Relaxed structures: Mg6Sc11MnSi12

A second Mn atom was put on Sc sites at different distances from the first, in Mn-doped MgSc2Si2. All runs used one cell of 30 atoms, in which the atoms and the lattice relaxed.

Mg6Sc11MnSi12 (Amm2), spin-polarized, relaxed in r2SCAN:
{"group": "Amm2", "cell": {"a": 11.721, "b": 9.739, "c": 9.693}, "sites": [["Mg", "4e", 0.5, 0.2496, 0.2501], ["Mg", "8f", 0.1629, 0.2491, 0.7495], ["Mn", "2a", 0, 0, 0.6768], ["Sc", "2a", 0, 0, 0.3264], ["Sc", "4c", 0.332, 0, 0.3234], ["Sc", "4c", 0.3332, 0, 0.6772], ["Sc", "4d", 0, 0.1766, 0.9983], ["Sc", "8f", 0.3309, 0.1773, 0.9997], ["Si", "2b", 0.5, 0, 0.121], ["Si", "2b", 0.5, 0, 0.88], ["Si", "4c", 0.1636, 0, 0.8772], ["Si", "4c", 0.1647, 0, 0.1202], ["Si", "4e", 0.5, 0.1206, 0.5004], ["Si", "8f", 0.164, 0.1201, 0.5014]]}

Mg6Sc11MnSi12 (Amm2), spin-polarized, relaxed in PBEsol:
{"group": "Amm2", "cell": {"a": 11.414, "b": 9.734, "c": 9.631}, "sites": [["Mg", "4e", 0.5, 0.2496, 0.2498], ["Mg", "8f", 0.1615, 0.2497, 0.7501], ["Mn", "2a", 0, 0, 0.6743], ["Sc", "2a", 0, 0, 0.3269], ["Sc", "4c", 0.3304, 0, 0.3244], ["Sc", "4c", 0.332, 0, 0.6767], ["Sc", "4d", 0, 0.1771, 0.9983], ["Sc", "8f", 0.3297, 0.1765, 0.9993], ["Si", "2b", 0.5, 0, 0.1219], ["Si", "2b", 0.5, 0, 0.8797], ["Si", "4c", 0.1597, 0, 0.8728], ["Si", "4c", 0.1632, 0, 0.1186], ["Si", "4e", 0.5, 0.1208, 0.5], ["Si", "8f", 0.1611, 0.1198, 0.5047]]}

Mg3Sc5MnSi6 (Amm2), close pair, spin-polarized, relaxed in r2SCAN:
{"group": "Amm2", "cell": {"a": 11.627, "b": 9.729, "c": 9.655}, "sites": [["Mg", "4e", 0.5, 0.25, 0.25], ["Mg", "8f", 0.1639, 0.25, 0.25], ["Mn", "2a", 0, 0, 0.3196], ["Mn", "2a", 0, 0, 0.6803], ["Sc", "4c", 0.3316, 0, 0.3243], ["Sc", "4c", 0.3316, 0, 0.6757], ["Sc", "4d", 0, 0.1756, 0], ["Sc", "8f", 0.3285, 0.1775, 0], ["Si", "2b", 0.5, 0, 0.1207], ["Si", "2b", 0.5, 0, 0.8793], ["Si", "4c", 0.1622, 0, 0.8775], ["Si", "4c", 0.1622, 0, 0.1224], ["Si", "4e", 0.5, 0.1207, 0.5], ["Si", "8f", 0.159, 0.1196, 0.5001]]}

Mg3Sc5MnSi6 (Amm2), close pair, spin-polarized, relaxed in PBEsol:
{"group": "Amm2", "cell": {"a": 11.11, "b": 9.794, "c": 9.533}, "sites": [["Mg", "4e", 0.5, 0.25, 0.25], ["Mg", "8f", 0.1548, 0.25, 0.25], ["Mn", "2a", 0, 0, 0.3249], ["Mn", "2a", 0, 0, 0.675], ["Sc", "4c", 0.3258, 0, 0.3255], ["Sc", "4c", 0.3258, 0, 0.6745], ["Sc", "4d", 0, 0.1746, 0], ["Sc", "8f", 0.3242, 0.177, 0], ["Si", "2b", 0.5, 0, 0.1218], ["Si", "2b", 0.5, 0, 0.8782], ["Si", "4c", 0.1539, 0, 0.8735], ["Si", "4c", 0.1539, 0, 0.1265], ["Si", "4e", 0.5, 0.1206, 0.5], ["Si", "8f", 0.1484, 0.1175, 0.5]]}

Mg3Sc5MnSi6 (C2/m), far pair, spin-polarized, relaxed in r2SCAN:
{"group": "C2/m", "cell": {"a": 9.652, "b": 9.745, "c": 11.629, "beta": 90.06}, "sites": [["Mg", "4e", 0.25, 0.25, 0], ["Mg", "8j", 0.2496, 0.2511, 0.6705], ["Mn", "4i", 0.1785, 0.5, 0.8329], ["Sc", "4h", 0, 0.1778, 0.5], ["Sc", "4i", 0.1734, 0.5, 0.167], ["Sc", "4i", 0.1767, 0.5, 0.499], ["Sc", "8j", 0.0011, 0.1767, 0.1646], ["Si", "4g", 0, 0.3818, 0], ["Si", "4i", 0.1196, 0, 0.669], ["Si", "4i", 0.1225, 0, 0.0012], ["Si", "4i", 0.1233, 0, 0.3303], ["Si", "8j", 0.0015, 0.3798, 0.6693]]}

Mg3Sc5MnSi6 (C2/m), far pair, spin-polarized, relaxed in PBEsol:
{"group": "C2/m", "cell": {"a": 9.55, "b": 9.731, "c": 11.32, "beta": 90.04}, "sites": [["Mg", "4e", 0.25, 0.25, 0], ["Mg", "8j", 0.2495, 0.2496, 0.328], ["Mn", "4i", 0.1749, 0.5, 0.8341], ["Sc", "4h", 0, 0.1766, 0.5], ["Sc", "4i", 0.1731, 0.5, 0.1656], ["Sc", "4i", 0.1753, 0.5, 0.4976], ["Sc", "8j", 0.0009, 0.1761, 0.1632], ["Si", "4g", 0, 0.3816, 0], ["Si", "4i", 0.1181, 0, 0.6702], ["Si", "4i", 0.1252, 0, 0.0037], ["Si", "4i", 0.1285, 0, 0.3269], ["Si", "8j", 0.0048, 0.3798, 0.6723]]}
